Relaxed structures from a DFT study of the aqueous equilibrium [ZrF3(OH)(H2O)4] ⇌ [ZrF3(OH)2(H2O)]⁻ + 2 H2O + H⁺

They can include metastable forms and fragments. Learned potentials proposed many of the starting structures.

A dissolved species (3 F, 5 H, 3 O and 1 Zr atoms, singlet), relaxed in B3LYP-D4 in a continuum of water:
12
pbc="F F F"
Zr 0.605 -0.776 0.023
F 0.812 -2.254 1.323
F 1.829 -1.562 -1.317
F 1.924 0.487 0.844
O 0.365 1.085 -1.316
O -0.69 0.326 1.583
O -1.154 -1.26 -0.763
H -1.988 -0.82 -0.972
H -0.369 1.128 2.028
H 0.776 1.939 -1.108
H -0.462 1.273 -1.788
H -1.647 0.433 1.463

A dissolved species (3 F, 7 H, 4 O and 1 Zr atoms, singlet), relaxed in B3LYP-D4 in a continuum of water:
15
pbc="F F F"
Zr 0.263 -0.389 0.955
F 0.855 -1.015 2.772
F 1.093 -2.132 0.401
F -1.5 -0.26 1.911
O -0.813 1.528 0.053
O 1.194 -0.091 -1.217
O -1.348 -1.341 -0.479
O 1.606 1.077 1.321
H -1.121 -1.476 -1.414
H 1.202 -0.888 -1.771
H 1.805 1.75 0.653
H -1.601 1.376 -0.494
H -0.276 2.175 -0.432
H 0.872 0.626 -1.787
H -2.232 -0.939 -0.472

A dissolved species (3 F, 9 H, 5 O and 1 Zr atoms, singlet), relaxed in B3LYP-D4 in a continuum of water:
18
pbc="F F F"
Zr 0.084 0.124 -0.013
F 1.28 0.75 -1.512
F -0.427 1.996 0.553
F 0.125 -0.506 1.907
O 1.834 -1.551 -0.033
O -1.327 0.92 -1.827
O 2.12 1.012 0.986
O -0.644 -1.608 -0.827
O -2.255 0.097 0.614
H 1.405 -2.405 -0.21
H -1.003 1.753 -2.207
H -2.548 -0.729 1.031
H 2.359 0.597 1.83
H -1.525 -1.619 -1.226
H 2.907 0.934 0.423
H 2.314 -1.667 0.803
H -2.462 0.801 1.249
H -2.237 1.103 -1.54

A dissolved species (3 F, 3 H, 2 O and 1 Zr atoms, singlet), relaxed in B3LYP-D4 in a continuum of water:
9
pbc="F F F"
Zr -0.211 0.61 0.463
F 1.509 0.828 1.39
F -1.731 -0.489 1.049
F -0.998 2.258 1.211
O 0.645 -1.495 0.091
O -0.094 1.11 -1.427
H -0.73 0.933 -2.137
H 0.084 -2.172 -0.324
H 1.524 -1.582 -0.315

A dissolved species with 12 outer waters (3 F, 29 H, 15 O and 1 Zr atoms, singlet), relaxed in B3LYP-D4 in a continuum of water:
48
pbc="F F F"
Zr 0.1 -1.985 0.323
F 0.502 -3.745 1.197
F 1.303 -2.332 -1.248
F 1.621 -1.089 1.418
O -0.082 0.116 -0.472
O -1.119 -1.27 2.046
O -1.603 -2.418 -0.53
H -2.45 -2.003 -0.795
H -0.689 -0.657 2.687
H 0.775 0.568 -0.756
H -0.716 0.235 -1.232
H -2.045 -0.914 1.844
O 1.572 3.605 0.292
H 0.8 3.187 0.747
H 1.205 4.359 -0.193
O 3.88 -0.102 0.322
H 4.344 -0.795 -0.172
H 3.129 -0.557 0.763
O -3.718 -0.807 -1.273
H -3.089 -0.365 -1.891
H -4.495 -1.054 -1.795
O 2.123 1.362 -1.177
H 2.012 2.232 -0.72
H 2.847 0.889 -0.695
O 0.561 0.439 3.372
H 1.234 -0.042 2.848
H 0.877 0.451 4.288
O 2.155 0.87 -3.871
H 1.785 1.627 -4.35
H 2.169 1.146 -2.922
O -3.497 -0.342 1.477
H -3.633 -0.452 0.51
H -3.454 0.634 1.629
O -3.156 2.335 1.997
H -2.189 2.359 1.784
H -3.571 2.941 1.365
O 0.369 -1.234 -3.675
H 0.688 -1.688 -2.87
H 1.023 -0.506 -3.813
O -1.631 0.264 -2.656
H -0.972 -0.307 -3.14
H -1.642 1.116 -3.118
O -0.477 2.15 1.445
H -0.101 1.711 2.24
H -0.459 1.437 0.769
O 2.722 -4.133 2.801
H 1.936 -3.998 2.234
H 3.053 -3.237 2.965

A dissolved species with 12 outer waters (3 F, 29 H, 15 O and 1 Zr atoms, singlet), relaxed in B3LYP-D4 in a continuum of water:
48
pbc="F F F"
Zr -0.532 -1.81 0.934
F -0.789 -3.339 2.164
F 0.755 -2.751 -0.296
F 1.044 -0.915 1.866
O -0.379 -0.024 -0.411
O -1.611 -0.477 2.363
O -2.23 -2.098 -0.121
H -2.61 -1.412 -0.703
H -1.381 0.489 2.304
H 0.111 0.809 -0.169
H -1.218 0.242 -0.871
H -2.616 -0.504 2.403
O 1.666 0.631 -3.465
H 0.863 0.246 -3.847
H 1.982 -0.034 -2.804
O 3.033 0.434 0.664
H 2.893 -0.027 -0.2
H 2.411 -0.047 1.255
O -4.564 -2.767 1.084
H -5.228 -2.875 0.386
H -3.706 -2.619 0.607
O 5.104 -2.193 -1.404
H 5.718 -1.89 -2.089
H 5.354 -1.688 -0.59
O -1.179 2.159 1.971
H -0.39 2.29 1.391
H -1.07 2.765 2.72
O 1.251 3.078 -2.31
H 1.362 2.201 -2.76
H 0.445 3.459 -2.691
O 2.589 -1.111 -1.577
H 1.966 -1.759 -1.19
H 3.469 -1.561 -1.618
O 5.502 -0.781 0.932
H 4.657 -0.267 0.919
H 6.205 -0.114 0.908
O -4.252 -0.362 2.379
H -4.268 0.39 1.749
H -4.513 -1.166 1.868
O -3.646 1.852 0.747
H -4.135 2.683 0.653
H -2.79 2.087 1.178
O -2.826 0.394 -1.394
H -3.216 0.991 -0.706
H -3.008 0.804 -2.252
O 0.943 2.215 0.247
H 1.043 2.62 -0.653
H 1.793 1.751 0.431

A dissolved species with 12 outer waters (3 F, 33 H, 17 O and 1 Zr atoms, singlet), relaxed in B3LYP-D4 in a continuum of water:
54
pbc="F F F"
Zr -0.098 -0.076 -0.812
F 1.352 0.881 -1.883
F -0.376 1.528 0.49
F -0.367 -1.471 0.682
O 1.315 -1.754 -1.487
O -1.11 1.503 -2.18
O 1.84 0.005 0.608
O -1.172 -1.233 -2.141
O -2.462 0.088 -0.123
H 1.06 -2.684 -1.245
H -0.649 2.374 -2.247
H -2.77 -0.761 0.291
H 1.679 -0.302 1.523
H -1.997 -0.834 -2.455
H 2.338 0.854 0.688
H 2.29 -1.672 -1.329
H -2.512 0.745 0.59
H -2.085 1.648 -2.2
O -2.085 -3.629 -1.319
H -2.581 -3.442 -0.505
H -1.774 -2.733 -1.627
O 0.98 3.814 0.392
H 0.395 3.031 0.522
H 0.646 4.504 0.986
O -2.899 -2.2 1.28
H -1.922 -2.176 1.236
H -3.112 -1.691 2.101
O -0.98 1.012 3.144
H -0.817 1.272 2.214
H -0.312 0.311 3.299
O 0.663 3.597 -2.366
H 1.251 2.825 -2.447
H 0.771 3.858 -1.424
O 3.264 2.362 0.784
H 3.701 2.53 1.632
H 2.529 3.019 0.717
O 0.535 -4.29 -0.898
H -0.445 -4.162 -0.968
H 0.697 -4.505 0.033
O 0.871 -1.089 3.009
H 1.221 -1.797 3.57
H 0.345 -1.525 2.306
O 4.029 -1.545 -1.241
H 4.321 -1.749 -0.339
H 4.146 -0.566 -1.331
O 4.026 1.181 -1.657
H 3.995 1.647 -0.796
H 3.073 1.093 -1.875
O -3.842 1.514 -2.04
H -3.62 0.856 -1.346
H -4.242 1.004 -2.761
O -3.305 -0.461 3.367
H -3.313 -0.798 4.275
H -2.484 0.09 3.303

A dissolved species with 12 outer waters (3 F, 33 H, 17 O and 1 Zr atoms, singlet), relaxed in B3LYP-D4 in a continuum of water:
54
pbc="F F F"
Zr -0.007 -0.636 -0.645
F 1.566 -0.192 -1.851
F -0.254 1.249 0.191
F -0.556 -1.485 1.154
O 1.347 -2.588 -0.464
O -0.812 0.667 -2.402
O 1.858 -0.279 0.779
O -0.829 -2.081 -1.907
O -2.349 -0.363 -0.459
H 1.023 -3.399 -0.924
H -0.149 1.309 -2.763
H -2.789 -1.204 -0.215
H 1.754 -0.193 1.754
H -1.405 -1.717 -2.595
H 2.435 0.454 0.475
H 1.548 -2.854 0.454
H -2.678 0.357 0.129
H -1.614 1.215 -2.216
O -1.21 -0.325 3.538
H -0.267 -0.198 3.77
H -1.153 -0.72 2.643
O 1.262 -2.98 2.426
H 0.436 -2.568 2.088
H 0.992 -3.818 2.829
O 1.146 3.368 -0.635
H 0.958 4.199 -0.175
H 0.557 2.685 -0.24
O -2.741 2.005 0.851
H -2.929 1.968 1.822
H -1.767 1.935 0.777
O 3.279 1.605 -0.758
H 2.801 1.005 -1.369
H 2.665 2.367 -0.664
O 1.611 -0.456 3.527
H 2.372 -0.231 4.085
H 1.645 -1.43 3.401
O 0.207 -4.513 -2.071
H -0.377 -5.138 -1.615
H -0.321 -3.674 -2.152
O -2.895 2.42 -1.936
H -3.047 2.372 -0.97
H -3.738 2.155 -2.334
O 0.828 2.667 -3.283
H 0.995 3.048 -2.389
H 1.7 2.391 -3.603
O -2.979 1.743 3.566
H -2.334 0.99 3.614
H -3.817 1.379 3.89
O -2.909 -3.103 -0.355
H -3.618 -3.413 -0.937
H -2.147 -2.923 -0.956
O 5.595 2.519 -1.964
H 4.784 2.178 -1.517
H 6.327 2.227 -1.401

A dissolved species (3 F, 4 H, 3 O and 1 Zr atoms, charge -1, singlet), relaxed in B3LYP-D4 in a continuum of water:
11
pbc="F F F"
Zr 0.038 0.176 0.54
F 1.856 0.601 -0.266
F -1.869 -0.05 1.205
F -0.434 2.131 0.228
O -0.814 0.204 -1.677
O 0.759 0.178 2.425
O 0.19 -1.802 0.077
H 1.692 0.262 2.663
H -0.529 -0.472 -2.311
H -0.07 -2.274 -0.724
H -0.819 1.046 -2.161

A dissolved species (3 F, 2 H, 2 O and 1 Zr atoms, charge -1, singlet), relaxed in B3LYP-D4 in a continuum of water:
8
pbc="F F F"
Zr -0.01 -0.371 -0.144
F 1.81 0.381 0.32
F -1.786 -1.199 -0.638
F 0.895 -2.052 -0.742
O -0.658 -0.127 1.749
O -0.362 1.138 -1.429
H -0.138 0.35 2.412
H 0.251 1.881 -1.529

A dissolved species (3 F, 6 H, 4 O and 1 Zr atoms, charge -1, singlet), relaxed in B3LYP-D4 in a continuum of water:
14
pbc="F F F"
Zr -0.333 0.428 -0.053
F -0.39 2.466 -0.236
F -2.187 0.612 -0.912
F -1.183 0.538 1.809
O 0.463 0.257 -1.951
O 1.031 -1.021 0.611
O 1.582 1.436 0.982
O -1.454 -1.697 -0.204
H 1.187 -0.352 -2.15
H -2.396 -1.54 -0.381
H 0.876 -1.942 0.362
H 2.355 0.849 0.984
H -1.415 -2.311 0.547
H 1.863 2.278 0.59

A dissolved species (3 F, 4 H, 3 O and 1 Zr atoms, charge -1, singlet), relaxed in B3LYP-D4 in a continuum of water:
11
pbc="F F F"
Zr -0.016 0.442 -0.343
F -1.314 1.982 0
F -1.418 -0.465 -1.484
F 0.966 1.041 1.327
O -1.328 -0.646 1.34
O 0.965 1.496 -1.755
O 1.14 -1.242 -0.416
H -0.931 -0.695 2.225
H -1.632 -1.547 1.143
H 1.74 1.171 -2.234
H 1.827 -1.536 0.197

A dissolved species (3 F, 4 H, 3 O and 1 Zr atoms, charge -1, singlet), relaxed in B3LYP-D4 in a continuum of water:
11
pbc="F F F"
Zr -0.393 -0.513 -0.461
F -1.27 -1.802 -1.714
F -1.995 -0.601 0.782
F 1.236 -0.341 -1.674
O 0.665 -1.815 0.709
O -1.062 1.27 -1.219
O 0.642 0.989 1.017
H 1.576 -1.757 1.027
H -0.533 2.026 -1.507
H 0.242 1.866 1.136
H 0.891 0.678 1.903

A dissolved species (3 F, 4 H, 3 O and 1 Zr atoms, charge -1, singlet), relaxed in B3LYP-D4 in a continuum of water:
11
pbc="F F F"
Zr 0.259 -0.599 0.505
F -0.13 0.251 2.309
F 0.599 -1.412 -1.335
F 0.982 -2.232 1.405
O -0.567 1.323 -0.553
O 1.971 0.501 0.313
O -1.717 -1.097 0.315
H 0.028 1.906 -1.051
H 2.267 1.079 -0.402
H -2.289 -1.009 -0.459
H -1.403 1.289 -1.046

A dissolved species (3 F, 4 H, 3 O and 1 Zr atoms, charge -1, singlet), relaxed in B3LYP-D4 in a continuum of water:
11
pbc="F F F"
Zr -0.253 -0.47 -0.178
F -1.373 1.149 -0.695
F 0.943 -1.85 0.707
F -1.707 -0.925 1.173
O 1.386 0.398 -1.023
O -0.9 -1.664 -1.663
O 0.37 0.879 1.7
H 1.519 1.326 -1.255
H -0.573 -1.69 -2.573
H -0.344 1.193 2.278
H 0.932 1.652 1.53

A dissolved species with 12 outer waters (3 F, 28 H, 15 O and 1 Zr atoms, charge -1, singlet), relaxed in B3LYP-D4 in a continuum of water:
47
pbc="F F F"
Zr -0.054 1.272 -0.783
F -1.249 2.879 -0.328
F -1.164 0.924 -2.418
F 0.776 1.608 1.092
O -1.74 0.072 0.237
O 1.379 2.249 -1.771
O 0.912 -0.574 -0.79
H -1.689 -0.083 1.216
H -1.896 -0.825 -0.17
H 2.362 2.207 -1.716
H 0.754 -1.125 0.005
O -4.63 -3.114 -1.607
H -4.581 -4.037 -1.896
H -3.703 -2.88 -1.36
O 2.792 -0.01 2.04
H 2.125 0.655 1.765
H 3.241 -0.237 1.198
O -0.641 2.185 3.335
H -0.024 2.066 2.58
H -1.387 2.692 2.936
O -2.082 -2.369 -0.884
H -1.656 -2.991 -0.243
H -1.445 -2.341 -1.639
O -2.613 3.508 1.888
H -3.446 3.011 1.883
H -2.178 3.285 1.033
O 3.569 -0.522 -0.617
H 3.952 -1.344 -0.959
H 2.582 -0.584 -0.776
O -0.05 -2.151 -2.747
H 0.478 -2.963 -2.777
H 0.396 -1.572 -2.07
O 0.693 -1.847 1.858
H 1.508 -1.315 2.01
H -0.03 -1.336 2.285
O -1.422 -0.355 2.89
H -2.143 -0.676 3.451
H -1.197 0.562 3.205
O 4.12 1.975 -1.541
H 4.045 1.028 -1.262
H 4.557 1.952 -2.405
O 0.618 4.381 -3.289
H 0.264 5.027 -2.661
H 0.893 3.612 -2.726
O -0.724 -3.972 0.887
H -0.185 -4.627 0.417
H -0.084 -3.302 1.222
